Relaxed structures from a DFT study of Ti at the coincidence interface of Cu(111) with C-terminated 3C-SiC(-1-1-1)

They can include metastable forms and reference structures, such as a clean host or a free molecule. Learned potentials proposed many of the starting structures, and made any amorphous part.

A periodic cell (C36Cu90Si36Ti), relaxed in r2SCAN with the first 31 atoms held:
163
Lattice="8.8487 2.1895 0 -6.3205 6.5684 0 0 0 24.6943" pbc="T T T"
C 0.001 0.001 20.831
C 5.888 1.471 20.833
C -2.095 2.19 20.832
C 0.859 2.926 20.833
C 3.794 3.65 20.831
C -1.263 5.11 20.837
C 1.683 5.849 20.832
C 4.634 6.554 20.833
C -3.376 7.291 20.832
Si -0.4 1.711 21.481
Si 2.542 2.426 21.503
Si 5.48 3.178 21.503
Si -2.523 3.886 21.495
Si 0.427 4.63 21.495
Si 3.36 5.346 21.503
Si -4.638 6.063 21.481
Si -1.692 6.813 21.495
Si 1.25 7.556 21.481
Cu 0.001 0.001 23.526
Cu -1.202 2.199 23.702
Cu 1.297 2.203 23.661
Cu 3.759 2.185 23.695
Cu 6.296 2.212 23.661
Cu 2.542 4.413 23.695
Cu 5.08 4.353 23.695
Cu -3.814 6.512 23.702
Cu 3.789 6.536 23.661
Cu 1.228 6.618 23.702
Cu -2.509 4.327 23.794
Cu 0.038 4.422 23.794
Cu -1.317 6.581 23.794
Cu 0.017 1.454 1.043
Cu -5.075 5.829 1.048
Cu 2.535 1.45 1.087
Cu 5.056 1.484 1.107
Cu -1.255 3.65 1.114
Cu 1.279 3.639 1.11
Cu 3.79 3.652 1.106
Cu 6.323 3.664 1.083
Cu -2.541 5.83 1.118
Cu 2.508 5.837 1.087
Cu 5.033 5.832 1.11
Cu -0.008 5.854 1.117
Cu 1.259 8.047 1.052
Cu 1.263 0.725 3.126
Cu -0.001 2.915 3.141
Cu 7.595 2.927 3.119
Cu 2.519 7.301 3.132
Cu -2.536 2.916 3.152
Cu 2.533 2.913 3.159
Cu 5.059 2.933 3.158
Cu -3.81 5.106 3.151
Cu -1.269 5.109 3.165
Cu 1.259 5.106 3.162
Cu 3.774 5.109 3.163
Cu -2.525 7.302 3.152
Cu 0.004 7.311 3.151
Cu 0.002 0.002 5.199
Cu -1.269 2.189 5.207
Cu 1.251 2.193 5.189
Cu 3.799 2.192 5.207
Cu 6.338 2.204 5.188
Cu -2.542 4.367 5.196
Cu -0.01 4.376 5.218
Cu 2.516 4.372 5.226
Cu 5.042 4.383 5.221
Cu -3.794 6.571 5.195
Cu -1.261 6.57 5.204
Cu 1.263 6.569 5.215
Cu 3.779 6.569 5.218
Cu 2.513 1.475 7.238
Cu 5.086 1.472 7.244
Cu -2.532 5.826 7.245
Cu -0.012 1.461 7.262
Cu -1.286 3.644 7.276
Cu 1.241 3.647 7.281
Cu 3.781 3.638 7.29
Cu 6.311 3.66 7.269
Cu -0.01 5.835 7.283
Cu 2.518 5.83 7.286
Cu 5.035 5.838 7.283
Cu -5.052 5.851 7.27
Cu 1.276 8.03 7.262
Cu 1.221 0.73 9.341
Cu -0.045 2.89 9.339
Cu 7.545 2.914 9.331
Cu -3.797 5.107 9.347
Ti -2.519 7.322 9.343
Cu 0.054 7.291 9.336
Cu 2.549 7.291 9.336
Cu 2.479 2.94 9.357
Cu -2.562 2.951 9.355
Cu 5.054 2.969 9.351
Cu -1.245 5.088 9.352
Cu 1.25 5.091 9.362
Cu 3.764 5.099 9.366
Cu -1.398 2.148 11.382
Cu 6.267 2.067 11.38
Cu 1.167 2.249 11.386
Cu 8.816 2.188 11.352
Cu -0.061 4.331 11.444
Cu -2.54 4.446 11.438
Cu 1.347 6.489 11.388
Cu 3.882 6.608 11.395
Cu -3.813 6.671 11.422
Cu 3.744 2.228 11.488
Cu 2.54 4.395 11.489
Cu 5.034 4.359 11.481
Cu -1.203 6.507 11.463
C 3.8 3.653 13.244
C -1.253 5.109 13.242
C 2.972 0.749 13.299
C 0.835 2.926 13.285
C -4.192 4.392 13.289
C 6.732 4.379 13.289
C 1.701 5.825 13.29
C -6.308 6.569 13.332
C -0.407 8.013 13.294
Si -0.422 1.701 13.879
Si 2.525 2.45 13.883
Si 5.483 3.151 13.879
Si -2.516 3.893 13.896
Si 0.429 4.626 13.897
Si 3.392 5.358 13.878
Si -4.628 6.088 13.893
Si -1.672 6.81 13.904
Si 1.281 7.537 13.884
C -0.421 1.708 15.793
C 2.534 2.44 15.787
C 5.481 3.161 15.787
C -2.518 3.897 15.795
C 0.425 4.624 15.796
C 3.383 5.353 15.786
C -4.62 6.089 15.799
C -1.677 6.809 15.8
C 1.273 7.537 15.795
Si 1.268 1.222 16.412
Si 4.217 1.948 16.415
Si 7.169 2.674 16.41
Si -0.836 3.407 16.422
Si 2.114 4.142 16.414
Si 5.066 4.865 16.413
Si -2.942 5.596 16.425
Si 0.009 6.327 16.423
Si 2.96 7.057 16.412
C 1.268 1.219 18.309
C 4.213 1.946 18.31
C 7.167 2.677 18.309
C -0.834 3.408 18.316
C 2.113 4.142 18.311
C 5.064 4.863 18.31
C -2.945 5.592 18.317
C 0.002 6.329 18.317
C 2.956 7.056 18.309
Si 0.004 0.002 18.928
Si 5.899 1.466 18.937
Si -2.097 2.191 18.937
Si 0.853 2.922 18.938
Si 3.797 3.651 18.937
Si -1.26 5.11 18.946
Si 1.687 5.845 18.938
Si 4.638 6.564 18.938
Si -3.37 7.295 18.938

A slab (C36Cu91Si36Ti, net moment 4.9 μB), relaxed in r2SCAN with the first 31 atoms held:
164
Lattice="8.8487 2.1895 0 -6.3205 6.5684 0 0 0 35.66" pbc="T T F"
C 0.001 0 13.914
C 5.888 1.47 13.917
C -2.095 2.189 13.915
C 0.859 2.925 13.917
C 3.794 3.649 13.915
C -1.263 5.109 13.92
C 1.683 5.848 13.915
C 4.634 6.553 13.917
C -3.376 7.29 13.915
Si -0.4 1.71 14.564
Si 2.542 2.425 14.586
Si 5.479 3.177 14.586
Si -2.523 3.885 14.578
Si 0.427 4.629 14.578
Si 3.36 5.345 14.586
Si -4.638 6.062 14.564
Si -1.692 6.812 14.578
Si 1.25 7.555 14.564
Cu 0.001 0 16.609
Cu 1.297 2.202 16.744
Cu 6.296 2.211 16.744
Cu 3.789 6.535 16.744
Cu -1.202 2.198 16.786
Cu 3.759 2.184 16.779
Cu 2.542 4.412 16.779
Cu 5.08 4.352 16.779
Cu -3.814 6.511 16.786
Cu 1.227 6.617 16.786
Cu -2.509 4.326 16.877
Cu 0.038 4.421 16.877
Cu -1.317 6.58 16.877
Ti 5.081 4.889 5.305
C 3.842 3.696 6.296
C 6.676 4.389 6.317
C -1.27 5.101 6.328
C 4.645 6.501 6.317
C 0.839 2.931 6.482
C 1.675 5.832 6.531
C -3.359 7.294 6.482
C -0.428 8.016 6.532
C 2.521 8.751 6.476
Si -0.452 1.712 6.898
Si 2.553 2.456 6.893
Si 0.351 4.639 6.907
Si -4.626 6.05 6.899
Si -1.672 6.739 6.906
Si -2.442 3.974 7.01
Si 1.262 7.539 6.953
Si 5.482 3.118 7.052
Si 3.329 5.358 7.052
C -0.433 1.707 8.839
C 2.539 2.444 8.836
C -4.63 6.069 8.839
C 5.475 3.169 8.912
C -2.532 3.886 8.889
C 0.427 4.623 8.87
C 3.38 5.348 8.912
C -1.686 6.815 8.871
C 1.266 7.542 8.892
Si 1.266 1.217 9.451
Si 4.206 1.934 9.502
Si 7.172 2.679 9.506
Si -0.833 3.409 9.497
Si 2.096 4.13 9.502
Si 5.065 4.87 9.532
Si -2.946 5.601 9.497
Si -0.007 6.32 9.497
Si 2.954 7.063 9.506
C 1.266 1.217 11.362
C 4.208 1.946 11.393
C 7.167 2.678 11.393
C -0.836 3.405 11.391
C 2.11 4.136 11.393
C 5.061 4.863 11.409
C -2.952 5.592 11.391
C -0.002 6.329 11.393
C 2.953 7.058 11.394
Si 0.005 0.004 12.014
Si 5.896 1.463 12.023
Si -2.097 2.192 12.029
Si 0.851 2.917 12.02
Si 3.792 3.648 12.029
Si -1.263 5.109 12.027
Si 1.683 5.842 12.023
Si 4.636 6.566 12.029
Si -3.375 7.294 12.019
Cu 0.018 1.449 18.833
Cu -5.07 5.825 18.833
Cu 1.263 8.044 18.833
Cu 2.539 1.444 18.871
Cu 5.059 1.477 18.89
Cu -1.25 3.643 18.9
Cu 1.283 3.634 18.89
Cu 3.793 3.646 18.887
Cu 6.327 3.66 18.871
Cu -2.536 5.824 18.9
Cu -0.003 5.848 18.901
Cu 2.514 5.834 18.871
Cu 5.038 5.827 18.889
Cu 1.262 0.717 20.917
Cu -2.532 2.915 20.945
Cu 0.008 2.903 20.938
Cu 2.535 2.903 20.945
Cu 5.059 2.922 20.946
Cu 7.589 2.916 20.918
Cu -3.806 5.099 20.937
Cu 1.263 5.098 20.946
Cu 3.78 5.099 20.945
Cu -2.526 7.291 20.945
Cu 0.002 7.302 20.94
Cu 2.521 7.295 20.918
Cu -1.265 5.101 20.953
Cu -1.268 2.176 22.997
Cu 1.261 2.171 22.998
Cu 3.793 2.176 23.006
Cu 6.32 2.182 22.999
Cu -2.538 4.369 23.002
Cu -0.005 4.363 23.002
Cu 2.52 4.361 23.006
Cu 5.049 4.37 23.005
Cu -3.8 6.555 22.997
Cu -1.266 6.558 23.002
Cu 1.259 6.557 22.997
Cu 3.78 6.556 22.998
Cu 2.523 8.745 22.993
Cu -0.008 1.445 25.064
Cu 2.522 1.445 25.066
Cu 5.052 1.446 25.067
Cu -1.274 3.635 25.065
Cu 1.254 3.632 25.066
Cu 3.784 3.635 25.067
Cu 6.312 3.637 25.064
Cu -5.065 5.825 25.064
Cu -2.536 5.827 25.066
Cu -0.008 5.824 25.066
Cu 2.518 5.823 25.065
Cu 5.046 5.827 25.065
Cu 1.257 8.015 25.064
Cu 1.254 0.708 27.121
Cu -2.542 2.899 27.122
Cu -0.014 2.897 27.123
Cu 2.515 2.898 27.122
Cu 5.045 2.898 27.122
Cu 7.572 2.898 27.121
Cu -3.803 5.089 27.123
Cu -1.275 5.087 27.124
Cu 1.252 5.086 27.123
Cu 3.78 5.089 27.122
Cu -2.537 7.278 27.123
Cu -0.01 7.276 27.124
Cu 2.517 7.277 27.121
Cu -1.278 2.166 29.164
Cu 1.251 2.167 29.164
Cu 3.78 2.167 29.165
Cu 6.308 2.165 29.164
Cu -2.54 4.356 29.165
Cu -0.012 4.355 29.166
Cu 2.516 4.356 29.165
Cu 5.043 4.355 29.164
Cu -3.803 6.546 29.164
Cu -1.275 6.544 29.166
Cu 1.253 6.544 29.165
Cu 3.781 6.546 29.164
Cu 2.516 8.735 29.163

A slab (C36Cu90Si36Ti, net moment 8.8 μB), relaxed in r2SCAN with the first 31 atoms held:
163
Lattice="8.8487 2.1895 0 -6.3205 6.5684 0 0 0 35.66" pbc="T T F"
C 0.001 0 13.914
C 5.888 1.47 13.917
C -2.095 2.189 13.915
C 0.859 2.925 13.917
C 3.794 3.649 13.915
C -1.263 5.109 13.92
C 1.683 5.848 13.915
C 4.634 6.553 13.917
C -3.376 7.29 13.915
Si -0.4 1.71 14.564
Si 2.542 2.425 14.586
Si 5.479 3.177 14.586
Si -2.523 3.885 14.578
Si 0.427 4.629 14.578
Si 3.36 5.345 14.586
Si -4.638 6.062 14.564
Si -1.692 6.812 14.578
Si 1.25 7.555 14.564
Cu 0.001 0 16.609
Cu 1.297 2.202 16.744
Cu 6.296 2.211 16.744
Cu 3.789 6.535 16.744
Cu -1.202 2.198 16.786
Cu 3.759 2.184 16.779
Cu 2.542 4.412 16.779
Cu 5.08 4.352 16.779
Cu -3.814 6.511 16.786
Cu 1.227 6.617 16.786
Cu -2.509 4.326 16.877
Cu 0.038 4.421 16.877
Cu -1.317 6.58 16.877
C 2.951 0.73 6.5
C -2.106 2.189 6.5
C 0.844 2.919 6.5
C 3.794 3.649 6.5
C -4.212 4.379 6.5
C -1.263 5.108 6.501
C 1.687 5.838 6.5
C -6.319 6.568 6.5
C -0.42 8.027 6.5
Si -0.42 1.703 6.936
Si 2.53 2.433 6.936
Si 5.479 3.162 6.936
Si -2.526 3.892 6.937
Si 0.423 4.622 6.937
Si 3.373 5.351 6.936
Si -4.633 6.081 6.936
Si -1.684 6.811 6.937
Si 1.266 7.541 6.936
C -0.42 1.703 8.88
C 2.529 2.433 8.88
C 5.479 3.161 8.88
C -2.526 3.891 8.881
C 0.423 4.623 8.881
C 3.374 5.352 8.88
C -4.633 6.081 8.88
C -1.685 6.811 8.881
C 1.265 7.541 8.88
Si 1.265 1.216 9.495
Si 4.213 1.945 9.496
Si 7.165 2.676 9.495
Si -0.84 3.406 9.497
Si 2.109 4.137 9.496
Si 5.059 4.864 9.496
Si -2.948 5.593 9.497
Si 0 6.326 9.497
Si 2.951 7.055 9.495
C 1.265 1.216 11.39
C 4.211 1.945 11.392
C 7.165 2.676 11.391
C -0.837 3.407 11.393
C 2.109 4.139 11.392
C 5.061 4.863 11.392
C -2.949 5.591 11.393
C -0.001 6.329 11.393
C 2.951 7.055 11.39
Si 0.002 0 12.015
Si 5.897 1.464 12.023
Si -2.1 2.19 12.022
Si 0.85 2.92 12.023
Si 3.794 3.649 12.023
Si -1.262 5.109 12.028
Si 1.684 5.843 12.022
Si 4.634 6.563 12.023
Si -3.372 7.293 12.022
Cu 0.017 1.449 18.832
Cu -5.073 5.826 18.828
Cu 1.262 8.044 18.836
Cu 2.539 1.444 18.871
Cu 5.059 1.479 18.889
Cu -1.251 3.643 18.9
Cu 1.282 3.633 18.89
Cu 3.792 3.646 18.891
Cu 6.326 3.66 18.87
Cu -2.536 5.825 18.902
Cu -0.005 5.848 18.9
Cu 2.512 5.832 18.867
Cu 5.04 5.827 18.886
Cu 1.262 0.718 20.917
Cu -2.532 2.915 20.945
Cu 0.007 2.903 20.937
Cu 2.534 2.904 20.946
Cu 5.058 2.922 20.947
Cu 7.588 2.916 20.919
Cu -3.812 5.103 20.932
Cu 1.26 5.098 20.946
Cu 3.785 5.103 20.94
Cu -2.525 7.292 20.947
Cu 0.001 7.304 20.941
Cu 2.519 7.289 20.913
Cu -1.266 5.101 20.954
Cu -1.268 2.178 22.997
Cu 1.26 2.172 22.998
Cu 3.792 2.178 23.01
Cu 6.32 2.183 23.002
Cu -2.547 4.374 22.991
Cu -0.007 4.362 23.003
Cu 2.528 4.366 22.994
Cu 5.051 4.371 23.007
Cu -3.801 6.559 22.998
Cu -1.267 6.558 23.006
Cu 1.257 6.555 22.999
Cu 3.779 6.557 22.999
Cu 2.521 8.736 22.98
Cu -0.009 1.436 25.061
Cu 5.052 1.447 25.068
Cu 2.515 1.451 25.074
Cu -1.282 3.641 25.062
Cu 1.263 3.636 25.063
Cu 3.791 3.639 25.067
Cu 6.32 3.642 25.072
Cu -5.064 5.825 25.061
Cu -2.54 5.832 25.065
Cu -0.007 5.816 25.074
Cu 2.519 5.826 25.062
Cu 5.045 5.83 25.063
Cu 1.256 8.009 25.063
Cu 1.291 0.697 27.137
Cu -2.574 2.881 27.139
Cu 2.551 2.916 27.141
Cu 5.061 2.899 27.125
Cu 7.567 2.869 27.138
Cu -3.794 5.078 27.12
Cu -1.302 5.115 27.141
Cu 1.251 5.131 27.14
Cu 3.763 5.097 27.121
Cu -2.54 7.299 27.125
Cu -0.02 7.27 27.126
Cu 2.53 7.298 27.119
Ti -0.012 2.902 27.25
Cu 3.795 2.168 29.179
Cu 6.299 2.164 29.178
Cu -2.532 4.358 29.172
Cu 2.511 4.359 29.172
Cu 5.026 4.357 29.171
Cu -3.788 6.541 29.169
Cu -1.275 6.564 29.18
Cu 1.26 6.571 29.171
Cu 3.783 6.554 29.163
Cu 2.519 8.751 29.169
Cu -1.293 2.165 29.299
Cu 1.269 2.163 29.299
Cu -0.008 4.382 29.299

A slab (C36Cu90Si36Ti, net moment 4.9 μB), relaxed in r2SCAN with the first 31 atoms held:
163
Lattice="8.8487 2.1895 0 -6.3205 6.5684 0 0 0 35.66" pbc="T T F"
C 0.001 0 13.914
C 5.888 1.47 13.917
C -2.095 2.189 13.915
C 0.859 2.925 13.917
C 3.794 3.649 13.915
C -1.263 5.109 13.92
C 1.683 5.848 13.915
C 4.634 6.553 13.917
C -3.376 7.29 13.915
Si -0.4 1.71 14.564
Si 2.542 2.425 14.586
Si 5.479 3.177 14.586
Si -2.523 3.885 14.578
Si 0.427 4.629 14.578
Si 3.36 5.345 14.586
Si -4.638 6.062 14.564
Si -1.692 6.812 14.578
Si 1.25 7.555 14.564
Cu 0.001 0 16.609
Cu 1.297 2.202 16.744
Cu 6.296 2.211 16.744
Cu 3.789 6.535 16.744
Cu -1.202 2.198 16.786
Cu 3.759 2.184 16.779
Cu 2.542 4.412 16.779
Cu 5.08 4.352 16.779
Cu -3.814 6.511 16.786
Cu 1.227 6.617 16.786
Cu -2.509 4.326 16.877
Cu 0.038 4.421 16.877
Cu -1.317 6.58 16.877
Ti 4.24 1.97 5.305
C 3.001 0.777 6.298
C 5.835 1.47 6.317
C 3.803 3.582 6.316
C 6.736 4.371 6.327
C -0.002 0.011 6.481
C 0.832 2.913 6.53
C -4.2 4.374 6.481
C -1.269 5.097 6.531
C 1.681 5.831 6.476
Si -0.49 1.719 6.905
Si -2.513 3.82 6.906
Si 3.382 5.32 6.899
Si -4.609 6.105 6.893
Si 1.235 7.55 6.898
Si 5.566 3.244 7.01
Si 0.421 4.62 6.954
Si 2.486 2.438 7.052
Si -1.679 6.768 7.053
C 3.377 5.339 8.839
C -4.622 6.092 8.835
C 1.253 7.545 8.839
C -0.415 1.703 8.869
C 2.537 2.43 8.911
C 5.473 3.156 8.889
C -2.526 3.896 8.87
C 0.425 4.625 8.892
C -1.688 6.819 8.912
Si 1.254 1.21 9.5
Si 4.22 1.952 9.532
Si 7.172 2.678 9.495
Si -0.845 3.4 9.497
Si 2.113 4.145 9.508
Si 5.062 4.871 9.496
Si -2.955 5.582 9.502
Si 0.009 6.33 9.509
Si 2.953 7.056 9.451
C 1.267 1.213 11.391
C 4.212 1.946 11.409
C 7.166 2.674 11.389
C -0.836 3.407 11.393
C 2.112 4.142 11.395
C 5.059 4.864 11.39
C -2.952 5.592 11.394
C 0.001 6.331 11.396
C 2.951 7.056 11.362
Si 5.9 1.466 12.029
Si -2.099 2.19 12.022
Si 0.849 2.919 12.023
Si 3.795 3.652 12.029
Si -1.263 5.108 12.028
Si 1.688 5.847 12.021
Si -6.318 6.565 12.013
Si 4.631 6.564 12.02
Si -3.373 7.291 12.028
Cu 0.018 1.449 18.833
Cu -5.069 5.824 18.832
Cu 1.264 8.043 18.833
Cu 2.539 1.443 18.87
Cu 5.061 1.478 18.889
Cu -1.25 3.643 18.9
Cu 1.283 3.633 18.891
Cu 3.793 3.646 18.887
Cu 6.327 3.661 18.871
Cu -2.535 5.824 18.901
Cu -0.003 5.848 18.901
Cu 2.514 5.833 18.871
Cu 5.038 5.827 18.889
Cu 1.262 0.715 20.916
Cu -2.532 2.914 20.945
Cu 0.007 2.901 20.939
Cu 2.535 2.9 20.945
Cu 5.058 2.921 20.946
Cu 7.587 2.915 20.918
Cu -3.805 5.099 20.937
Cu 1.264 5.096 20.946
Cu 3.781 5.098 20.944
Cu -2.525 7.291 20.945
Cu 0.003 7.302 20.939
Cu 2.521 7.294 20.917
Cu -1.264 5.1 20.954
Cu -1.269 2.176 22.998
Cu 1.263 2.168 22.999
Cu 3.793 2.176 23.012
Cu 6.318 2.182 22.998
Cu -2.537 4.37 23.003
Cu -0.003 4.361 23.003
Cu 2.522 4.359 23.005
Cu 5.048 4.371 23.006
Cu -3.798 6.558 22.996
Cu -1.264 6.56 23.003
Cu 1.261 6.556 22.994
Cu 3.782 6.557 22.994
Cu 2.522 8.745 22.989
Cu -0.009 1.441 25.061
Cu 2.525 1.445 25.075
Cu 5.051 1.445 25.076
Cu -1.273 3.633 25.063
Cu 1.261 3.625 25.064
Cu 3.785 3.631 25.076
Cu 6.306 3.632 25.062
Cu -5.064 5.827 25.056
Cu -2.534 5.833 25.064
Cu -0.004 5.822 25.063
Cu 2.522 5.82 25.057
Cu 5.046 5.828 25.062
Cu 1.255 8.011 25.056
Cu 1.261 0.712 27.119
Cu -2.539 2.894 27.111
Cu -0.01 2.898 27.112
Cu 7.57 2.898 27.106
Cu -3.799 5.091 27.108
Cu -1.277 5.086 27.113
Cu 1.255 5.08 27.109
Cu 3.783 5.079 27.119
Cu -0.016 7.277 27.121
Cu 2.518 7.275 27.105
Cu 2.537 2.885 27.157
Cu 5.027 2.886 27.155
Cu -2.535 7.3 27.159
Cu 1.229 2.164 29.131
Cu 6.335 2.162 29.129
Cu 2.507 4.378 29.131
Cu 5.057 4.376 29.132
Cu -3.815 6.525 29.131
Cu -1.259 6.522 29.134
Cu -1.284 2.165 29.159
Cu -0.006 4.346 29.162
Cu -2.535 4.363 29.161
Cu 1.252 6.548 29.159
Cu 3.78 6.54 29.157
Cu 2.524 8.733 29.157
